Relaxed crystal structures

FeBrF2 (P42/mnm), relaxed in r2SCAN+U:
{"group": "P4_2/mnm", "cell": {"a": 4.981, "c": 10.566}, "sites": [["Fe", "4e", 0, 0, 0.3168], ["Br", "4f", 0.267, 0.267, 0], ["F", "8j", 0.275, 0.275, 0.2946]]}

FeBrF2 (C2221), relaxed in r2SCAN+U:
{"group": "C222_1", "cell": {"a": 10.418, "b": 5.012, "c": 4.903}, "sites": [["Fe", "4a", 0.1816, 0, 0], ["Br", "4b", 0, 0.2379, 0.25], ["F", "8c", 0.2039, 0.2874, 0.7413]]}

MnFeCl2F4 (P-421m), relaxed in r2SCAN+U:
{"group": "P-42_1m", "cell": {"a": 4.933, "c": 9.992}, "sites": [["Fe", "2c", 0, 0.5, 0.0706], ["Mn", "2c", 0, 0.5, 0.427], ["Cl", "4e", 0.2796, 0.7796, 0.7477], ["F", "4e", 0.2782, 0.7782, 0.0495], ["F", "4e", 0.301, 0.801, 0.4483]]}

MnFeF6 (C2/c), relaxed in r2SCAN:
{"group": "I2/a", "cell": {"a": 7.268, "b": 10.356, "c": 7.303, "beta": 91.79}, "sites": [["Mn", "4a", 0, 0, 0], ["Fe", "4c", 0.25, 0.75, 0.25], ["F", "4e", 0.25, 0.0598, 0], ["F", "4e", 0.25, 0.6898, 0], ["F", "8f", 0.0637, 0.8693, 0.807], ["F", "8f", 0.0617, 0.8812, 0.1782]]}

CsAgFeF6 (C2/c), relaxed in r2SCAN+U:
{"group": "I2/a", "cell": {"a": 7.549, "b": 10.567, "c": 7.741, "beta": 92.88}, "sites": [["Cs", "4e", 0.25, 0.398, 0], ["Ag", "4a", 0, 0, 0], ["Fe", "4c", 0.25, 0.75, 0.25], ["F", "4e", 0.25, 0.0835, 0], ["F", "4e", 0.25, 0.7308, 0], ["F", "8f", 0.0618, 0.8682, 0.7509], ["F", "8f", 0.0787, 0.8876, 0.2241]]}
